Relaxed structures: Pnma Co2Si(100) on P63mc CdSe(11-20)

2 cells of Co2Si(100) on 1 of CdSe(11-20), with [001] along [0001]; the film is strained by +2.4% and +0.9% in the plane and −0.9% along its normal. The learned potential PET-MAD placed the film on the substrate, for up to three pairs of terminations. DFT then relaxed up to 6 Å on each side of the interface, with the rest of the substrate held and the rest of the film rigid, and the same atoms of each slab alone.

The strained slab of Pnma Co2Si(100) alone (40 Co and 20 Si atoms), relaxed in r2SCAN+rVV10:
60
Lattice="7.0487 0 0 0 7.4971 0 0 0 24" pbc="T T F"
Co 4.709 2.741 6.588
Co 4.709 6.489 6.588
Co 1.05 0.867 6.802
Co 1.051 4.614 6.802
Si 5.835 0.867 7.308
Si 5.835 4.615 7.308
Si 2.21 2.741 7.528
Si 2.21 6.489 7.527
Co 3.489 0.866 7.622
Co 3.489 4.615 7.622
Co 6.94 2.741 8.059
Co 6.94 6.489 8.059
Co 4.51 2.74 8.801
Co 4.51 6.489 8.801
Co 1.425 0.866 9.058
Co 1.425 4.615 9.058
Co 6.027 0.866 9.693
Co 6.027 4.614 9.693
Si 3.696 0.866 9.891
Si 3.696 4.615 9.891
Si 0.174 2.74 10.297
Si 0.174 6.489 10.297
Co 2.483 2.741 10.438
Co 2.483 6.49 10.439
Co 4.961 2.739 11.103
Co 4.961 6.487 11.103
Co 0.939 0.866 11.435
Co 0.939 4.614 11.435
Co 3.404 0.871 12.104
Co 3.404 4.62 12.104
Si 5.735 0.863 12.215
Si 5.735 4.612 12.215
Si 2.208 2.743 12.698
Si 2.208 6.492 12.698
Co 6.924 2.738 12.84
Co 6.924 6.487 12.84
Co 4.51 2.74 13.47
Co 4.51 6.489 13.47
Co 1.393 0.867 13.816
Co 1.393 4.616 13.816
Si 3.703 0.866 14.51
Co 6.034 0.864 14.49
Si 3.703 4.615 14.51
Co 6.034 4.612 14.49
Si 0.138 2.739 15.114
Co 2.503 2.741 15.086
Si 0.138 6.488 15.114
Co 2.503 6.49 15.086
Co 4.87 2.738 15.899
Co 4.87 6.486 15.899
Co 1.055 0.865 16.224
Co 1.055 4.613 16.224
Co 3.393 0.866 16.702
Co 3.393 4.614 16.702
Si 5.767 0.864 16.868
Si 5.767 4.612 16.868
Si 2.168 2.741 17.29
Si 2.168 6.489 17.29
Co 6.96 2.738 17.393
Co 6.96 6.487 17.393

The interface (22 Cd, 40 Co, 22 Se and 20 Si atoms), relaxed in r2SCAN+rVV10:
104
Lattice="7.0487 0 0 0 7.4971 0 0 0 48" pbc="T T F"
Se 0.739 2.359 6.64
Se 4.264 5.131 6.64
Cd 3.142 2.926 7.336
Cd 6.669 4.565 7.335
Cd 7.027 1.241 8.881
Cd 3.5 6.252 8.881
Se 4.348 1.275 8.976
Se 0.823 6.218 8.975
Se 0.837 2.482 11.089
Se 4.361 5.013 11.09
Cd 3.493 2.511 11.156
Cd 7.017 4.984 11.156
Se 4.394 1.25 13.276
Cd 7.047 1.25 13.276
Se 0.87 6.248 13.276
Cd 3.523 6.248 13.276
Se 0.87 2.499 15.44
Cd 3.523 2.499 15.44
Se 4.394 4.998 15.44
Cd 7.047 4.998 15.44
Se 4.394 1.25 17.605
Cd 7.047 1.25 17.605
Se 0.87 6.248 17.605
Cd 3.523 6.248 17.605
Se 0.87 2.499 19.769
Cd 3.523 2.499 19.769
Se 4.394 4.998 19.769
Cd 7.047 4.998 19.769
Se 4.394 1.25 21.933
Cd 7.047 1.25 21.933
Se 0.87 6.248 21.933
Cd 3.523 6.248 21.933
Cd 3.509 2.593 24.026
Cd 7.017 4.911 24.018
Se 0.877 2.443 24.128
Se 4.385 5.07 24.115
Se 4.485 1.393 26.17
Se 0.829 6.144 26.184
Cd 3.447 6.476 26.169
Cd 0.074 1.145 26.329
Cd 3.979 2.683 28.396
Se 4.139 5.319 28.452
Se 0.94 2.274 28.581
Cd 0.584 5.05 28.558
Co 2.538 1.714 30.252
Co 2.643 5.559 30.296
Co 0.15 1.783 30.792
Si 4.845 1.766 30.901
Si 4.947 5.556 30.904
Co 0.162 5.566 30.994
Si 1.344 7.411 31.317
Si 1.28 3.675 31.386
Co 3.589 3.682 31.562
Co 3.641 7.388 31.617
Co 5.967 3.648 32.078
Co 5.998 7.442 32.082
Co 2.085 1.792 32.538
Co 2.116 5.546 32.585
Co 4.502 1.798 33.189
Si 6.84 1.796 33.225
Co 4.544 5.533 33.19
Si 6.857 5.537 33.273
Si 3.323 3.672 33.792
Si 3.334 7.409 33.819
Co 1.002 3.66 33.862
Co 1.014 7.42 33.852
Co 5.622 3.661 34.48
Co 5.626 7.418 34.477
Co 2.542 1.795 34.909
Co 2.548 5.542 34.922
Co 0.098 1.79 35.5
Co 0.096 5.54 35.517
Si 4.825 1.789 35.633
Si 4.825 5.537 35.633
Si 1.301 3.663 36.137
Si 1.301 7.412 36.137
Co 3.632 3.671 36.251
Co 3.632 7.419 36.251
Co 6.057 3.667 36.863
Co 6.057 7.415 36.863
Co 2.114 1.79 37.257
Co 2.114 5.539 37.257
Co 4.531 1.79 37.913
Si 6.859 1.792 37.93
Co 4.531 5.538 37.913
Si 6.859 5.541 37.93
Co 0.981 3.666 38.55
Si 3.304 3.665 38.498
Co 0.981 7.415 38.55
Si 3.304 7.414 38.498
Co 5.609 3.664 39.206
Co 5.609 7.412 39.206
Co 2.456 1.791 39.692
Co 2.456 5.54 39.692
Co 0.088 1.792 40.155
Co 0.088 5.541 40.155
Si 4.856 1.791 40.542
Si 4.856 5.54 40.542
Si 1.318 3.667 40.818
Co 3.63 3.665 40.783
Si 1.318 7.415 40.818
Co 3.63 7.413 40.783
Co 6.083 3.666 41.383
Co 6.083 7.415 41.383

The strained slab of Pnma Co2Si(100) alone (40 Co and 20 Si atoms), relaxed in r2SCAN+rVV10:
60
Lattice="7.0487 0 0 0 7.4971 0 0 0 25.6" pbc="T T F"
Co 2.609 1.8 7.3
Co 2.609 5.549 7.3
Si 4.883 1.8 7.84
Si 4.883 5.549 7.84
Co 0.16 1.8 7.879
Co 0.16 5.549 7.878
Si 1.317 3.675 8.221
Si 1.317 7.423 8.22
Co 3.608 3.675 8.527
Co 3.608 7.423 8.527
Co 5.969 3.675 8.986
Co 5.969 7.423 8.986
Co 2.119 1.8 9.482
Co 2.119 5.549 9.481
Co 4.52 1.8 10.119
Co 4.52 5.549 10.119
Si 6.846 1.8 10.161
Si 6.846 5.549 10.161
Si 3.35 3.675 10.748
Si 3.35 7.424 10.748
Co 1.024 3.675 10.757
Co 1.024 7.423 10.757
Co 5.647 3.674 11.398
Co 5.647 7.422 11.398
Co 2.558 1.802 11.83
Co 2.558 5.551 11.83
Co 0.12 1.8 12.423
Co 0.12 5.549 12.423
Si 4.843 1.798 12.551
Si 4.843 5.547 12.551
Si 1.32 3.673 13.055
Si 1.32 7.422 13.055
Co 3.65 3.68 13.17
Co 3.65 7.429 13.17
Co 6.075 3.676 13.781
Co 6.075 7.425 13.781
Co 2.132 1.8 14.175
Co 2.132 5.549 14.175
Co 4.549 1.8 14.831
Si 6.877 1.802 14.848
Co 4.549 5.548 14.831
Si 6.877 5.551 14.848
Si 3.323 3.675 15.416
Si 3.323 7.423 15.416
Co 0.999 3.676 15.468
Co 0.999 7.425 15.468
Co 5.627 3.673 16.125
Co 5.627 7.422 16.125
Co 2.474 1.801 16.61
Co 2.474 5.549 16.61
Co 0.107 1.802 17.073
Co 0.107 5.55 17.073
Si 4.875 1.801 17.461
Si 4.875 5.55 17.461
Si 1.336 3.676 17.736
Co 3.648 3.674 17.702
Si 1.336 7.425 17.736
Co 3.648 7.423 17.702
Co 6.102 3.676 18.302
Co 6.102 7.424 18.302

The interface (22 Cd, 40 Co, 22 Se and 20 Si atoms), relaxed in r2SCAN+rVV10:
104
Lattice="7.0487 0 0 0 7.4971 0 0 0 48" pbc="T T F"
Se 0.739 2.359 6.748
Se 4.264 5.131 6.749
Cd 3.142 2.926 7.445
Cd 6.669 4.565 7.444
Cd 7.027 1.241 8.99
Cd 3.5 6.252 8.989
Se 4.348 1.275 9.085
Se 0.823 6.218 9.084
Se 0.837 2.482 11.198
Se 4.361 5.013 11.199
Cd 3.493 2.511 11.264
Cd 7.017 4.984 11.265
Se 4.394 1.25 13.385
Cd 7.047 1.25 13.385
Se 0.87 6.248 13.385
Cd 3.523 6.248 13.385
Se 0.87 2.499 15.549
Cd 3.523 2.499 15.549
Se 4.394 4.998 15.549
Cd 7.047 4.998 15.549
Se 4.394 1.25 17.713
Cd 7.047 1.25 17.713
Se 0.87 6.248 17.713
Cd 3.523 6.248 17.713
Se 0.87 2.499 19.878
Cd 3.523 2.499 19.878
Se 4.394 4.998 19.878
Cd 7.047 4.998 19.878
Se 4.394 1.25 22.042
Cd 7.047 1.25 22.042
Se 0.87 6.248 22.042
Cd 3.523 6.248 22.042
Cd 3.472 2.57 24.122
Se 0.865 2.456 24.235
Cd 0.019 4.934 24.163
Se 4.426 5.009 24.194
Se 4.549 1.261 26.148
Cd 3.503 6.354 26.245
Se 0.879 6.261 26.275
Cd 0.122 1.287 26.54
Cd 4.033 2.06 28.531
Se 1.167 2.464 28.605
Cd 1.108 5.277 28.678
Se 4.246 5.656 28.789
Co 4.376 0.008 30.39
Co 4.36 3.843 30.407
Si 6.635 0.016 30.52
Si 6.592 3.813 30.559
Co 0.74 1.917 30.976
Si 3.063 5.681 30.994
Si 3.177 1.921 31.06
Co 0.731 5.671 31.158
Co 5.482 1.916 31.661
Co 5.477 5.679 31.727
Co 2.305 0.055 32.006
Co 2.308 3.792 32.025
Si 4.59 0.056 32.778
Co 6.954 0.064 32.758
Si 4.597 3.79 32.779
Co 6.949 3.811 32.781
Si 1.115 1.935 33.266
Co 3.434 1.925 33.417
Si 1.109 5.682 33.376
Co 3.432 5.671 33.407
Co 5.858 1.928 34.059
Co 5.858 5.685 34.075
Co 1.896 0.072 34.419
Co 1.894 3.796 34.428
Co 4.345 0.049 35.055
Co 4.344 3.802 35.055
Si 6.67 0.061 35.194
Si 6.665 3.802 35.197
Si 3.139 1.926 35.675
Si 3.139 5.674 35.675
Co 0.808 1.933 35.79
Co 0.808 5.681 35.79
Co 5.41 1.929 36.443
Co 5.41 5.677 36.443
Co 2.365 0.052 36.773
Co 2.365 3.801 36.773
Co 6.939 0.051 37.431
Co 6.939 3.8 37.431
Si 4.623 0.055 37.569
Si 4.623 3.803 37.569
Si 1.111 1.927 37.991
Si 1.111 5.676 37.991
Co 3.439 1.929 38.204
Co 3.439 5.677 38.204
Co 5.903 1.925 38.819
Co 5.903 5.674 38.819
Co 1.898 0.054 39.082
Co 1.898 3.803 39.082
Co 4.339 0.057 39.827
Co 4.339 3.805 39.827
Si 6.651 0.057 40.3
Co 0.89 1.929 40.296
Si 6.651 3.805 40.3
Co 0.89 5.678 40.296
Si 3.237 1.931 40.556
Si 3.237 5.68 40.556
Co 5.511 1.932 41.053
Co 5.511 5.681 41.053
Co 2.069 0.057 41.278
Co 2.069 3.806 41.278

The strained slab of Pnma Co2Si(100) alone (40 Co and 20 Si atoms), relaxed in r2SCAN+rVV10:
60
Lattice="7.0487 0 0 0 7.4971 0 0 0 24" pbc="T T F"
Co 4.378 0.052 6.61
Co 4.379 3.801 6.609
Si 6.619 0.052 6.702
Si 6.62 3.801 6.702
Si 3.193 1.926 7.097
Si 3.193 5.675 7.097
Co 0.813 1.926 7.303
Co 0.814 5.675 7.303
Co 5.534 1.927 7.796
Co 5.534 5.675 7.796
Co 2.291 0.052 8.104
Co 2.291 3.8 8.104
Si 4.605 0.052 8.875
Co 6.968 0.052 8.917
Si 4.605 3.801 8.875
Co 6.968 3.801 8.917
Si 1.127 1.927 9.481
Co 3.45 1.926 9.508
Si 1.127 5.675 9.481
Co 3.45 5.675 9.508
Co 5.875 1.927 10.182
Co 5.875 5.675 10.182
Co 1.935 0.053 10.531
Co 1.935 3.801 10.531
Co 4.364 0.05 11.159
Co 4.365 3.799 11.159
Si 6.683 0.054 11.32
Si 6.683 3.802 11.32
Si 3.164 1.923 11.789
Si 3.164 5.671 11.789
Co 0.834 1.93 11.904
Co 0.834 5.678 11.904
Co 5.436 1.926 12.557
Co 5.436 5.674 12.557
Co 2.391 0.049 12.887
Co 2.391 3.798 12.887
Co 6.965 0.049 13.544
Co 6.965 3.797 13.544
Si 4.649 0.052 13.683
Si 4.649 3.8 13.683
Si 1.137 1.924 14.105
Si 1.137 5.673 14.105
Co 3.465 1.926 14.318
Co 3.465 5.674 14.318
Co 5.929 1.922 14.933
Co 5.929 5.671 14.933
Co 1.924 0.051 15.196
Co 1.924 3.8 15.196
Co 4.365 0.054 15.94
Co 4.365 3.802 15.94
Si 6.677 0.054 16.414
Co 0.915 1.926 16.41
Si 6.677 3.803 16.414
Co 0.915 5.675 16.41
Si 3.263 1.928 16.67
Si 3.263 5.677 16.67
Co 5.536 1.93 17.167
Co 5.536 5.678 17.167
Co 2.095 0.054 17.392
Co 2.095 3.803 17.392
